Relaxed structures: amorphous SiO2/HfO2 with an oxide layer of 50% Gd and 50% Sr

Each slab has the added oxide between SiO2 below and HfO2 above. Learned potentials melted, quenched and relaxed it. DFT then relaxed only its middle, for up to 12 steps.

A slab (Gd4Hf24O106Si24Sr4), relaxed in r2SCAN:
162
Lattice="10.5 0 0 0 10.5 0 0 0 29" pbc="T T F"
O 7.487 4.775 5.077
O 4.785 4.361 5.186
O 6.222 2.207 5.349
O 2.153 3.563 5.546
O 9.976 4.324 5.51
O 9.567 6.902 5.542
Si 6.265 3.812 5.635
O 0.274 1.742 5.836
Si 8.825 5.439 5.84
O 1.538 8.068 5.762
O 9.984 9.557 5.931
O 6.051 10.086 5.909
O 8.296 1.01 6.003
Si 0.625 3.317 6.08
Si 3.409 4.463 6.069
O 2.889 5.972 6.091
O 4.306 8.141 6.166
Si 6.728 1.001 6.333
Si 10.488 8.053 6.28
Si 9.77 0.587 6.423
Si 2.859 7.511 6.531
Si 5.507 8.925 6.912
O 6.395 3.799 7.256
O 8.242 5.737 7.326
O 6.797 7.999 7.35
O 0.604 3.731 7.634
O 3.838 4.085 7.603
O 0.049 7.833 7.932
O 9.853 0.628 8.03
O 6.477 1.127 7.961
Si 7.15 6.618 8.143
O 2.609 7.785 8.114
O 4.895 9.647 8.23
Si 5.287 4.387 8.265
O 5.663 5.964 8.331
Si 1.261 8.085 8.976
Si 5.828 0.125 9.143
Si 0.549 3.371 9.185
Si 0.124 0.452 9.445
O 1.259 9.672 9.442
O 1.014 1.847 9.458
O 9.494 3.743 9.526
O 7.799 7.126 9.54
O 5.155 4.186 9.924
O 6.675 9.442 10.011
O 1.499 4.37 10.082
O 5.108 0.959 10.271
O 1.251 7.091 10.266
O 9.648 0.268 10.637
Si 6.941 7.916 10.71
Si 8.939 4.352 10.909
O 7.449 4.905 10.889
O 5.664 6.821 10.919
Si 5.864 5.19 11.084
Si 1.122 5.656 11.072
Sr 3.274 10.354 11.251
O 10.028 5.439 11.462
O 8.881 3.038 11.863
Sr 7.85 0.148 11.989
O 1.861 1.723 12.002
O 7.532 8.245 12.142
O 2.094 5.511 12.341
Gd 3.384 3.457 12.41
O 5.302 4.699 12.536
O 4.288 1.39 13.223
O 0.132 0.041 13.322
Si 1.015 1.39 13.296
Si 9.065 3.103 13.467
O 0.177 2.784 13.734
O 3.361 9.464 13.792
O 8.277 1.764 13.927
O 10.272 7.942 13.977
O 8.512 4.42 14.126
Si 3.546 0.496 14.353
O 3.288 3.92 14.54
Si 10.21 9.444 14.5
O 2.051 1.292 14.565
Sr 2.063 7.16 14.567
O 8.638 9.897 14.768
Gd 9.042 6.353 14.927
Gd 5.35 4.773 15.051
Si 8.544 0.958 15.333
Sr 5.434 8.521 15.552
Gd 1.509 3.386 15.676
O 0.428 5.505 15.74
O 4.054 6.347 15.719
O 6.979 6.261 15.711
O 4.138 0.372 15.841
O 0.532 9.617 15.86
O 7.176 1.08 16.101
O 9.865 1.566 16.069
O 2.04 1.861 17.348
O 9.077 7.154 17.311
O 5.475 4.554 17.402
Hf 0.401 0.402 17.53
O 2.001 7.084 17.504
O 2.061 4.513 17.581
O 8.963 4.639 17.577
O 5.502 7.106 17.712
O 5.539 9.748 17.667
O 2.156 9.844 17.723
O 8.926 10.135 17.742
O 5.423 1.83 17.811
Hf 0.275 5.943 17.787
Hf 3.751 6.01 17.82
Hf 7.275 6.001 17.792
Hf 3.76 0.658 17.868
Hf 7.054 0.612 18.016
O 0.07 2.164 18.849
O 7.466 2.211 19.141
Hf 1.933 3.186 19.09
Hf 5.448 3.353 19.091
Hf 1.996 8.48 19.141
Hf 9.046 8.591 19.077
Hf 9.029 3.433 19.157
Hf 5.505 8.471 19.215
O 0.216 7.4 19.272
O 7.383 7.417 19.255
O 3.617 2.164 19.355
O 3.711 7.382 19.361
O 0.29 4.683 19.536
O 3.826 4.696 19.503
O 7.169 4.719 19.519
O 0.298 9.922 19.493
O 3.848 9.926 19.597
O 7.218 9.874 19.651
O 2.015 3.543 21.221
O 5.517 3.539 21.22
O 9.012 3.541 21.219
O 2.019 8.792 21.226
O 5.513 8.791 21.219
O 9.014 8.79 21.222
O 2.015 0.82 21.418
O 5.513 0.819 21.418
O 9.014 0.817 21.416
O 2.016 6.07 21.416
O 5.515 6.068 21.414
O 9.015 6.069 21.416
Hf 0.264 4.957 21.703
Hf 3.765 4.956 21.702
Hf 7.264 4.956 21.703
Hf 0.265 10.207 21.707
Hf 3.764 10.205 21.707
Hf 7.263 10.206 21.704
Hf 2.015 2.293 22.806
Hf 5.514 2.293 22.807
Hf 9.014 2.294 22.804
Hf 2.017 7.542 22.808
Hf 5.515 7.543 22.804
Hf 9.015 7.543 22.807
O 0.264 1.148 23.231
O 3.763 1.146 23.233
O 7.265 1.147 23.229
O 0.262 3.59 23.177
O 3.766 3.588 23.178
O 7.265 3.59 23.18
O 0.266 6.397 23.23
O 3.766 6.395 23.229
O 7.265 6.397 23.228
O 0.264 8.838 23.182
O 3.768 8.838 23.184
O 7.262 8.839 23.179

A slab (Gd4Hf24O106Si24Sr4), relaxed in r2SCAN:
162
Lattice="10.5 0 0 0 10.5 0 0 0 29" pbc="T T F"
O 8.751 1.072 5.263
O 0.899 1.515 5.38
O 9.747 3.645 5.471
O 7.981 8.925 5.541
O 6.188 0.344 5.741
O 9.071 6.394 5.747
O 3.649 1.097 5.795
Si 9.928 2.061 5.851
Si 7.746 10.481 5.98
O 7.373 4.471 6.12
Si 8.949 4.845 6.252
Si 2.13 1.106 6.378
Si 8.864 7.868 6.422
O 10.311 8.581 6.501
Si 5.07 1.144 6.593
O 5.533 2.681 6.76
O 1.906 10.106 6.955
Si 6.373 3.944 7.27
O 9.815 1.931 7.48
O 2.064 2.247 7.512
O 8.029 0.079 7.586
O 5.334 5.141 7.611
Si 0.784 9.171 7.638
O 9.45 4.824 7.809
O 8.181 7.773 7.907
O 4.922 0.519 8.093
O 1.421 7.861 8.324
Si 9.256 0.728 8.419
O 7.304 3.575 8.564
O 10.433 10.126 8.65
O 3.167 4.187 8.76
Si 4.35 5.271 8.879
Si 2.384 2.801 8.975
O 3.718 6.763 8.959
Si 8.436 4.611 9.089
Si 2.702 7.927 9.347
O 3.435 9.368 9.43
Si 4.19 0.305 9.508
Si 8.073 7.552 9.526
O 7.71 5.947 9.636
O 3.115 1.517 9.708
O 8.65 1.133 9.829
O 1.047 3.091 9.839
O 6.981 8.444 10.232
O 9.155 3.959 10.342
O 5.006 5.055 10.367
O 9.48 7.621 10.484
O 5.226 0.368 10.759
O 2.201 7.587 10.826
Si 10.488 3.406 11.001
Si 8.949 0.867 11.383
O 5.794 2.845 11.549
O 10.121 1.961 11.716
O 3.185 3.418 11.658
Si 4.634 4.019 11.683
O 9.566 9.921 11.729
Sr 5.671 7.201 11.783
Si 9.661 8.314 11.936
Si 5.872 1.279 11.963
O 0.413 4.469 12.146
O 7.533 1.015 12.173
Si 2.228 8.2 12.319
O 2.575 9.736 12.524
Sr 2.214 1.545 12.661
O 0.604 8.004 12.725
O 4.929 4.955 12.97
O 3.351 7.353 13.199
O 8.697 7.822 13.179
O 5.25 0.905 13.396
Si 0.563 4.356 13.76
O 0.434 2.767 14.047
O 6.463 8.743 14.07
O 6.974 6.069 14.265
O 1.975 4.827 14.403
Si 7.502 7.582 14.381
Sr 4.059 9.471 14.597
O 9.981 5.138 14.715
Gd 3.94 5.838 14.711
O 9.857 0.004 14.829
Sr 7.331 0.472 14.814
Gd 10.392 8.387 15.024
O 2.448 0.858 15.114
Hf 10.391 1.674 15.636
O 8.529 2.452 15.731
Gd 8.008 4.818 15.828
O 8.423 7.679 15.755
O 1.548 7.373 15.9
O 4.816 7.422 15.961
O 4.163 2.929 16.141
Si 2.867 1.917 16.246
O 1.511 2.739 16.54
Gd 1.102 4.975 16.537
O 9.62 4.053 17.403
O 10.295 8.926 17.431
O 6.752 3.657 17.526
O 2.972 5.978 17.515
O 7.084 6.195 17.547
O 3.438 1.113 17.593
O 6.735 1.089 17.603
O 9.982 1.175 17.593
O 3.245 8.841 17.709
O 6.732 8.801 17.722
O 10.267 6.432 17.79
Hf 5.144 2.389 17.907
Hf 1.502 7.774 17.939
Hf 4.984 7.768 17.873
Hf 8.532 7.774 17.947
Hf 8.419 2.443 17.999
O 1.356 4.166 18.924
O 4.773 3.966 19.082
Hf 6.667 5.081 19.158
Hf 6.732 10.269 19.224
Hf 3.15 10.36 19.226
Hf 10.315 10.454 19.179
Hf 10.038 5.03 19.257
Hf 3.046 5.096 19.28
O 1.433 9.234 19.368
O 8.569 9.242 19.352
O 4.958 9.284 19.414
O 8.349 3.893 19.53
O 5.018 6.466 19.514
O 5.03 1.294 19.639
O 1.477 1.163 19.705
O 8.438 1.239 19.665
O 8.44 6.498 19.651
O 1.601 6.605 19.695
O 3.216 0.1 21.306
O 6.721 0.099 21.306
O 10.215 0.105 21.308
O 3.215 5.348 21.31
O 6.716 5.349 21.308
O 10.223 5.356 21.313
O 3.218 2.626 21.503
O 6.72 2.626 21.502
O 10.218 2.633 21.499
O 3.218 7.875 21.505
O 6.72 7.875 21.503
O 10.22 7.881 21.502
Hf 1.466 1.515 21.788
Hf 4.967 1.513 21.79
Hf 8.47 1.513 21.792
Hf 1.468 6.763 21.797
Hf 4.968 6.762 21.794
Hf 8.47 6.764 21.792
Hf 3.217 4.097 22.894
Hf 6.719 4.097 22.892
Hf 10.219 4.099 22.894
Hf 3.219 9.349 22.89
Hf 6.72 9.348 22.891
Hf 10.219 9.351 22.892
O 1.467 0.143 23.261
O 4.968 0.141 23.263
O 8.466 0.142 23.267
O 1.466 2.949 23.317
O 4.969 2.949 23.316
O 8.47 2.95 23.32
O 1.468 5.392 23.273
O 4.966 5.39 23.266
O 8.465 5.391 23.264
O 1.468 8.203 23.32
O 4.969 8.2 23.317
O 8.47 8.2 23.319

A slab (Gd4Hf24O106Si24Sr4), relaxed in r2SCAN:
162
Lattice="10.5 0 0 0 10.5 0 0 0 30" pbc="T T F"
O 8.5 3.417 5.271
O 6.526 1.433 5.789
Si 7.221 2.867 6.19
O 3.839 0.305 6.359
O 5.876 3.805 6.403
Si 9.366 3.855 6.66
Si 5.399 0.698 6.755
O 9.153 5.465 6.812
O 0.466 3.497 6.88
O 6.089 9.77 7.023
O 1.533 9.385 7.21
Si 2.679 0.043 7.506
O 8.234 2.994 7.542
O 3.312 3.668 7.503
O 7.688 7.738 7.601
O 1.906 1.447 7.738
Si 4.943 3.433 7.714
Si 1.785 3.06 7.805
O 5.182 1.82 7.945
Si 8.811 6.591 7.933
O 10.291 7.312 8.125
Si 6.584 8.789 8.19
Si 1.046 8.331 8.389
O 2.461 7.602 8.832
O 5.242 8.067 8.813
O 5.672 4.279 8.893
O 3.459 9.999 8.852
O 8.081 5.749 9.131
O 7.314 9.8 9.239
O 1.367 3.552 9.301
Si 3.756 8.474 9.384
O 0.505 9.265 9.602
Si 6.895 4.85 9.85
O 7.703 3.671 10.643
O 8.021 1.111 10.815
Si 7.446 10.128 10.773
O 0.953 1.799 10.909
Si 1.449 3.374 10.895
O 6.147 5.691 11.019
O 3.906 8.449 11.008
Si 10.292 9.01 11.09
O 8.615 9.085 11.245
O 0.544 4.554 11.442
Si 8.052 2.474 11.637
O 6.03 10.107 11.559
O 0.219 7.664 11.791
O 2.755 3.241 11.946
Si 4.987 8.989 12.172
O 0.087 10.244 12.181
Si 0.276 1.349 12.289
O 9.537 2.471 12.351
Si 6.405 6.241 12.531
O 6.103 7.848 12.505
O 7.178 2.419 12.997
O 7.935 6.101 12.991
Gd 10.051 5.203 13.202
Sr 2.082 7.837 13.275
O 4.068 9.382 13.394
O 1.285 1.658 13.518
Si 2.365 2.954 13.532
O 5.314 5.663 13.602
Sr 8.488 8.48 13.84
O 1.545 4.265 14.082
Si 8.055 2.257 14.39
O 0.193 6.88 14.406
O 9.091 1.037 14.543
O 3.359 2.517 14.734
O 8.671 3.804 14.677
Si 5.339 5.786 15.245
O 6.854 1.937 15.479
O 6.828 9.668 15.474
Sr 3.499 10.415 15.585
O 1.457 8.969 15.677
O 6.554 4.781 15.755
O 5.692 7.245 15.751
Si 8.141 4.77 15.94
O 4.109 5.078 15.976
O 8.734 6.241 16.112
Gd 2.185 4.031 16.214
Si 6.882 0.509 16.322
Hf 0.297 7.471 16.313
O 9.327 8.825 16.266
Gd 10.383 0.344 16.355
O 0.238 2.9 16.43
O 1.461 5.91 16.974
Gd 7.329 7.958 17.01
O 5.429 0.622 17.141
Sr 5.301 3.131 17.073
O 8.177 0.629 17.298
O 1.873 0.893 17.303
O 8.419 3.868 17.251
Si 9.883 3.349 17.678
O 0.207 7.465 18.52
O 9.704 2.142 18.731
O 0.089 4.384 18.744
O 3.215 4.313 18.766
O 6.396 6.998 18.783
O 6.283 4.27 18.888
O 6.917 9.516 18.928
O 3.398 9.576 18.918
O 3.323 6.872 19.001
O 10.351 10.137 19.024
Hf 1.498 5.958 19.051
Hf 5.141 0.175 19.193
Hf 1.833 0.454 19.208
Hf 8.44 0.569 19.41
Hf 4.982 5.758 19.385
O 3.759 1.611 19.537
O 6.537 1.585 19.552
Hf 10.296 8.429 20.343
O 1.389 2.062 20.36
O 8.662 7.315 20.419
Hf 3.08 3.256 20.472
Hf 6.949 3.329 20.515
Hf 10.192 3.256 20.535
Hf 6.901 8.142 20.497
Hf 3.281 8.263 20.534
O 1.472 7.234 20.687
O 8.611 1.982 20.86
O 8.553 4.482 20.93
O 1.504 4.557 20.899
O 5.053 7.075 20.911
O 1.67 9.729 20.921
O 5.078 9.681 20.934
O 4.96 4.271 20.97
O 8.531 9.75 20.954
O 3.295 3.304 22.603
O 6.792 3.308 22.606
O 10.298 3.312 22.601
O 3.297 8.556 22.594
O 6.796 8.56 22.598
O 10.296 8.562 22.602
O 3.298 0.583 22.796
O 6.798 0.587 22.791
O 10.298 0.588 22.788
O 3.296 5.83 22.79
O 6.798 5.835 22.793
O 10.295 5.839 22.799
Hf 1.543 4.72 23.085
Hf 5.046 4.715 23.084
Hf 8.547 4.722 23.087
Hf 1.547 9.97 23.08
Hf 5.048 9.97 23.08
Hf 8.548 9.971 23.081
Hf 3.297 2.053 24.187
Hf 6.798 2.053 24.186
Hf 10.298 2.055 24.183
Hf 3.298 7.304 24.178
Hf 6.798 7.306 24.181
Hf 10.297 7.309 24.187
O 1.546 0.905 24.609
O 5.05 0.906 24.608
O 8.548 0.905 24.609
O 1.543 3.347 24.559
O 5.043 3.349 24.563
O 8.549 3.347 24.557
O 1.549 6.158 24.61
O 5.047 6.157 24.604
O 8.545 6.159 24.615
O 1.549 8.599 24.553
O 5.046 8.598 24.552
O 8.546 8.601 24.555

A slab (Gd4Hf24O106Si24Sr4), relaxed in r2SCAN:
162
Lattice="10.5 0 0 0 10.5 0 0 0 29" pbc="T T F"
O 8.848 3.365 5.238
O 1.021 2.878 5.258
O 9.662 0.844 5.388
O 3.728 3.622 5.423
O 1.872 5.429 5.445
O 8.934 8.699 5.385
O 8.555 5.945 5.467
O 5.6 1.878 5.726
O 6.349 4.383 5.72
Si 10.038 2.383 5.778
Si 2.183 3.877 5.853
Si 7.954 4.515 5.984
O 3.03 7.819 6.072
Si 8.817 10.15 6.12
Si 5.149 3.364 6.171
Si 9.135 7.288 6.187
O 4.617 9.996 6.24
O 7.244 10.468 6.237
Si 1.817 6.752 6.4
O 0.26 7.228 6.364
Si 5.798 0.552 6.616
Si 4.233 8.568 6.907
O 5.679 7.827 7.102
O 10.024 2.492 7.405
O 2.139 3.711 7.474
O 8.223 7.359 7.545
O 8.171 4.303 7.599
O 9.385 9.998 7.621
O 4.959 3.397 7.799
O 2.187 6.271 7.911
O 5.723 0.973 8.198
Si 9.48 3.697 8.347
Si 6.803 7.678 8.271
O 3.749 8.803 8.421
O 1.15 9.013 8.418
O 0.044 4.913 8.45
Si 1.66 4.864 8.506
Si 10.202 9.527 8.902
Si 5.276 2.335 8.972
O 6.802 9.037 9.149
O 6.615 6.482 9.348
Si 2.446 8.89 9.425
O 9.552 8.307 9.724
O 3.979 1.996 9.848
O 9.172 3.057 9.797
O 10.265 0.244 9.982
O 6.303 3.034 10.027
O 2.085 4.557 10.019
O 2.576 10.321 10.235
O 2.092 7.766 10.529
Si 6.8 9.273 10.738
Si 7.291 6.382 10.83
Si 3.084 1.171 10.887
O 8.792 5.953 11.044
O 5.324 9.692 11.235
O 7.855 10.412 11.153
Gd 0.018 7.364 11.317
Si 9.478 0.052 11.395
O 1.983 2.261 11.403
Si 9.359 3.014 11.403
Si 1.691 3.872 11.442
Si 6.41 3.689 11.509
O 6.233 5.326 11.554
O 7.073 7.859 11.568
O 0.097 3.999 11.769
O 9.64 1.543 12.055
O 7.923 3.376 12.103
O 3.827 0.888 12.338
O 9.929 9.298 12.3
O 5.455 3.083 12.616
O 2.525 4.593 12.582
Si 4.869 10.153 12.735
Sr 4.212 6.341 13.069
O 3.902 9.063 13.44
O 6.127 0.081 13.629
Gd 3.444 2.79 13.842
Gd 6.941 2.197 14.192
Sr 8.26 8.574 14.217
O 1.473 2.567 14.83
O 4.006 4.715 14.808
O 5.391 7.543 14.949
O 10.135 7.099 15.033
O 10.179 9.902 15.146
O 9.01 2.014 15.311
O 4.985 2.286 15.309
O 2.32 7.41 15.263
Hf 3.639 8.749 15.415
Hf 0.282 1.241 15.619
O 6.998 3.897 15.566
Sr 1.373 5.014 15.737
O 2.267 10.131 15.966
Hf 0.559 8.404 16.072
Hf 5.119 4.069 16.319
Si 5.963 7.477 16.481
O 7.252 8.492 16.489
O 6.012 5.97 17.044
Gd 8.265 3.08 17.161
O 4.688 8.351 17.217
O 3.423 4.622 17.408
O 9.863 4.566 17.367
O 0.759 1.3 17.575
O 9.751 8.497 17.715
O 3.787 1.327 17.781
O 8.635 0.89 17.851
O 1.823 8.513 17.89
Hf 2.345 0.003 18.103
O 6.142 3.09 18.142
Hf 7.866 9.462 18.245
O 6.164 10.376 18.853
Hf 5.094 1.634 19.125
O 6.79 7.885 19.057
Hf 2.9 4.84 19.234
O 1.312 6.284 19.203
Hf 10.069 1.177 19.276
O 1.358 3.628 19.3
Hf 10.31 4.849 19.264
Hf 0.359 8.153 19.345
Hf 4.962 8.489 19.327
Sr 6.558 5.441 19.427
O 1.003 10.226 19.577
O 9.142 3.09 19.695
O 3.748 10.092 19.745
O 4.105 6.637 19.768
O 9.284 6.603 19.815
O 4.008 3.228 19.895
O 9.045 9.966 19.861
O 10.432 1.383 21.434
O 10.433 4.878 21.438
O 10.433 8.384 21.436
O 5.185 1.386 21.453
O 5.183 4.884 21.453
O 5.185 8.38 21.452
O 2.657 1.382 21.641
O 7.904 1.379 21.637
O 2.659 4.878 21.643
O 7.903 4.881 21.631
O 2.659 8.383 21.642
O 7.904 8.379 21.628
Hf 3.775 3.13 21.939
Hf 9.021 3.131 21.916
Hf 3.776 6.632 21.936
Hf 9.023 6.63 21.916
Hf 3.773 10.133 21.935
Hf 9.021 10.13 21.915
Hf 1.18 1.38 23.024
Hf 6.44 1.378 23.035
Hf 1.185 4.877 23.026
Hf 6.44 4.88 23.032
Hf 1.184 8.381 23.023
Hf 6.442 8.377 23.031
O 5.146 3.134 23.412
O 7.588 3.131 23.449
O 10.39 3.129 23.391
O 5.144 6.631 23.412
O 7.589 6.63 23.447
O 10.391 6.631 23.39
O 5.144 10.133 23.407
O 7.588 10.124 23.449
O 10.388 10.136 23.389
O 2.332 3.127 23.46
O 2.331 6.63 23.453
O 2.33 10.13 23.456

A slab (Gd4Hf24O106Si24Sr4), relaxed in r2SCAN:
162
Lattice="10.5 0 0 0 10.5 0 0 0 29" pbc="T T F"
O 0.058 4.29 5.024
O 0.013 8.662 5.016
O 9.067 2.102 5.133
O 8.322 10.027 5.095
O 1.52 6.485 5.267
O 8.272 7.332 5.29
O 6.614 1.457 5.414
O 2.605 4.09 5.389
O 2.578 8.879 5.356
O 8.034 4.657 5.487
Si 9.26 3.594 5.693
Si 1.286 8.006 5.745
Si 9.034 8.709 5.666
Si 8.101 0.973 5.769
Si 1.323 4.971 5.764
O 4.821 10.1 5.78
O 4.25 2.17 5.873
O 4.728 7.453 5.91
O 4.949 4.838 6.212
Si 3.943 8.838 6.206
Si 5.319 1.043 6.269
Si 3.852 3.66 6.302
Si 8.076 6.075 6.294
Si 5.199 6.271 6.916
O 6.773 6.34 7.178
O 9.481 3.463 7.31
O 9.126 8.83 7.291
O 8.233 0.871 7.392
O 1.112 4.947 7.392
O 9.29 6.03 7.375
O 1.049 8.034 7.357
O 3.565 8.89 7.785
O 5.707 0.946 7.86
O 3.523 3.583 7.862
Si 10.117 4.784 8.014
Si 10.39 8.672 8.293
O 4.507 6.543 8.364
Si 7.152 0.854 8.611
O 1.491 1.993 8.639
O 0.556 10.097 8.674
Si 2.791 2.836 9.046
Si 3.864 7.872 9.024
O 4.006 1.865 9.516
O 7.288 2.099 9.615
O 9.963 4.802 9.623
O 9.921 7.945 9.625
O 7.077 10.007 9.572
Si 0.913 0.799 9.671
Sr 5.846 4.016 9.656
O 2.54 7.384 9.789
O 4.986 8.414 9.999
O 2.691 3.878 10.281
O 2.28 0.339 10.66
O 10.31 1.184 10.692
Si 6.023 9.406 10.732
Si 3.76 1.023 10.874
O 5.037 0.167 11.163
Si 10.103 5.267 11.207
O 5.259 5.41 11.316
Si 2.061 7.041 11.301
Si 9.883 8.121 11.267
O 1.193 5.657 11.395
O 9.31 6.625 11.615
O 1.015 8.211 11.679
Sr 8.105 0.963 11.806
Si 2.692 3.524 11.88
O 9.388 9.443 11.934
O 3.691 2.187 12.021
O 6.708 8.992 12.065
O 9.598 4.107 12.216
O 1.304 2.946 12.329
O 3.304 7.003 12.312
Si 4.447 5.805 12.604
O 3.358 4.544 12.915
Gd 0.839 10.457 12.864
Si 10.446 3.106 13.243
O 9.852 1.607 13.38
O 5.141 6.257 13.98
O 6.047 3.459 14.092
Gd 4.18 2.358 14.447
O 0.608 8.968 14.36
O 2.076 1.17 14.482
Sr 6.105 8.627 14.517
O 4.867 0.386 14.675
O 0.299 3.583 14.722
Hf 5.818 4.827 15.427
Sr 2.434 6.76 15.446
O 3.85 8.553 15.634
Hf 0.648 1.762 15.823
O 3.885 4.367 15.809
O 8.22 9.085 15.776
Hf 10.262 9.156 16.11
O 9.5 0.779 16.154
Hf 3.574 10.357 16.199
O 7.07 6.059 16.341
O 1.421 10.427 16.652
O 3.938 2.022 16.863
O 6.535 3.649 17.004
O 0.744 7.713 17.093
O 5.761 0.223 17.235
Hf 7.824 10.393 17.254
O 1.17 2.777 17.397
Hf 2.931 3.753 17.613
O 2.729 5.795 17.644
Hf 7.753 5.089 17.997
Hf 5.66 2.183 18.089
O 7.886 1.699 18.185
O 9.519 9.629 18.169
O 3.507 9.915 18.163
O 8.795 6.716 18.447
O 9.456 4.072 18.489
Gd 0.496 6.098 18.769
O 7.072 9.204 18.77
O 4.444 3.748 18.858
Gd 1.459 9.477 18.85
O 4.908 7.629 18.963
Hf 9.596 2.197 19.189
Hf 5.133 9.613 19.204
Hf 3.785 6.146 19.377
O 0.677 0.874 19.628
Hf 8.686 8.322 19.6
O 2.002 4.526 19.659
O 6.78 4.845 19.696
O 5.705 1.057 19.763
O 2.341 7.275 20.027
O 0.095 8.074 19.971
O 8.256 2.052 20.738
O 3.108 10.235 20.928
O 0.112 2.763 20.967
O 10.428 5.84 21.102
O 8.165 6.963 21.162
O 8.337 9.793 21.218
O 4.748 6.177 21.278
O 5.652 9.551 21.359
Hf 1.255 4.346 21.524
Hf 6.24 4.658 21.545
Hf 6.682 0.897 21.627
Hf 1.541 1 21.559
O 5.545 2.736 21.7
Hf 1.147 7.607 21.781
O 0.689 9.576 21.895
O 2.568 2.896 22.051
Hf 6.819 8.08 22.307
Hf 9.239 2.582 22.469
O 2.183 5.802 22.53
O 7.873 4.077 22.591
Hf 9.028 5.89 22.687
Hf 4.027 9.717 22.762
Hf 9.412 9.86 22.928
O 6.75 6.153 22.993
O 2.731 8.13 22.988
O 8.062 1.038 23.135
O 0.06 1.132 23.08
Hf 4.154 2.487 23.132
O 10.335 4.27 23.112
Hf 4.038 6.39 23.093
O 10.111 7.55 23.173
O 2.832 0.779 23.292
O 5.346 0.797 23.253
O 5.116 8.103 23.526
O 4.485 4.437 23.607
O 7.878 8.838 23.699

A slab (Gd4Hf24O106Si24Sr4), relaxed in r2SCAN:
162
Lattice="10.5 0 0 0 10.5 0 0 0 29" pbc="T T F"
O 4.976 3.59 5.409
O 7.311 4.863 5.46
O 5.118 6.359 5.469
O 6.064 8.851 5.521
O 5.819 0.955 5.61
O 8.28 0.032 5.742
O 8.697 2.614 5.715
O 0.345 1.408 5.788
O 3.318 1.573 5.887
Si 5.746 4.946 5.925
O 3.46 8.271 6.124
Si 6.719 10.214 6.146
Si 4.845 2.131 6.161
O 9.864 5.05 6.218
Si 5.002 7.804 6.199
Si 9.296 1.217 6.291
Si 8.514 4.124 6.273
Si 1.825 1.175 6.465
O 1.703 10.051 6.471
O 1.164 7.209 6.676
Si 2.095 8.552 6.951
Si 0.31 5.913 7.25
O 5.679 4.941 7.558
O 5.481 2.404 7.671
O 1.847 2.175 7.753
O 7.958 3.794 7.769
O 5.318 7.782 7.799
O 6.62 9.999 7.783
O 9.252 0.925 7.921
O 1.253 4.799 7.982
Si 6.4 3.652 8.242
O 9.771 6.56 8.275
O 2.117 8.838 8.549
Si 1.799 3.466 8.732
Si 5.643 9.071 8.732
O 8.858 8.914 8.95
O 4.357 10.012 9.05
Si 8.988 0.044 9.262
O 3.23 3.857 9.292
Si 9.617 7.571 9.502
Si 2.922 9.61 9.698
O 6.111 3.636 9.818
O 0.865 2.851 9.953
O 7.678 0.55 10.076
O 10.281 0.352 10.198
O 2.372 0.567 10.241
O 6.025 8.394 10.216
O 0.477 7.881 10.275
Gd 4.425 2.317 10.411
O 8.691 6.686 10.442
Si 0.924 1.378 10.716
Sr 4.241 5.61 10.819
O 3.028 8.458 10.817
Si 1.643 7.665 11.406
O 5.392 0.694 11.511
Si 6.981 0.563 11.569
O 2.013 6.133 11.617
O 8.392 4.432 11.796
Si 8.498 6.074 11.9
Si 6.367 8.257 11.867
O 3.796 3.512 12.091
O 7.047 6.799 12.22
O 7.301 9.56 12.185
O 1.036 1.655 12.258
O 7.625 1.839 12.362
O 1.291 8.65 12.607
Sr 0.837 4.137 12.79
O 5.055 8.034 12.816
Si 7.717 3.392 12.89
O 9.563 6.397 13.048
Sr 2.848 0.13 13.287
O 6.388 4.092 13.438
O 8.826 3.312 14.106
Gd 4.299 3.649 14.211
Gd 10.441 8.584 14.237
Si 4.698 7.943 14.481
O 3.377 6.984 14.567
O 8.253 8.518 14.609
O 3.976 1.684 14.701
O 2.241 4.714 14.759
O 4.341 9.446 14.81
Sr 7.822 5.932 14.98
O 1.249 10.159 15.044
Si 2.238 6.185 15.42
O 5.814 7.248 15.429
O 6.96 0.416 15.49
O 0.81 7.029 15.492
Hf 8.505 2.058 15.677
Si 7.93 9.613 15.727
O 9.275 0.094 15.855
O 0.171 2.333 16.008
O 6.803 3.114 16.135
Gd 4.856 0.477 16.306
Hf 0.739 0.293 16.777
O 2.411 6.189 17.046
O 7.598 8.764 17.08
O 7.319 5.62 17.362
O 4.489 2.447 17.469
O 10.109 5.457 17.535
O 4.807 5.609 17.506
O 2.343 9.82 17.535
O 8.938 2.47 17.562
O 4.902 8.996 17.553
O 10.265 9.025 17.558
Hf 5.917 3.95 17.733
Hf 6.008 7.354 17.688
Hf 0.359 3.439 17.77
Hf 0.667 7.242 17.767
O 1.487 1.749 18.166
O 2.068 4.114 18.712
O 7.212 0.21 18.843
Hf 3.328 5.705 18.928
Hf 3.48 9.1 18.944
Hf 8.578 9.155 18.936
Hf 3.246 2.307 19.017
Hf 8.559 5.565 18.987
O 2.102 7.437 19.137
Hf 8.169 1.838 19.234
O 7.229 3.74 19.187
O 7.388 7.404 19.18
O 4.654 7.317 19.442
O 9.857 7.264 19.41
O 9.677 0.398 19.5
O 4.132 0.471 19.459
O 9.822 3.824 19.515
O 4.513 3.954 19.509
O 3.368 2.136 21.128
O 8.619 2.131 21.127
O 3.371 5.628 21.123
O 8.618 5.633 21.123
O 3.368 9.145 21.12
O 8.617 9.144 21.119
O 0.644 2.134 21.326
O 5.894 2.13 21.317
O 0.641 5.631 21.32
O 5.892 5.627 21.323
O 0.641 9.135 21.316
O 5.891 9.13 21.32
Hf 4.775 0.381 21.609
Hf 10.025 0.384 21.611
Hf 4.775 3.877 21.614
Hf 10.027 3.88 21.614
Hf 4.781 7.379 21.61
Hf 10.028 7.384 21.607
Hf 2.112 2.132 22.714
Hf 7.359 2.128 22.709
Hf 2.113 5.631 22.705
Hf 7.364 5.628 22.708
Hf 2.112 9.135 22.704
Hf 7.364 9.132 22.705
O 0.959 0.381 23.138
O 3.401 0.384 23.082
O 6.208 0.381 23.134
O 8.65 0.38 23.084
O 0.963 3.885 23.14
O 3.403 3.882 23.086
O 6.211 3.876 23.139
O 8.651 3.883 23.082
O 0.966 7.383 23.128
O 3.405 7.384 23.075
O 6.216 7.379 23.135
O 8.655 7.385 23.076
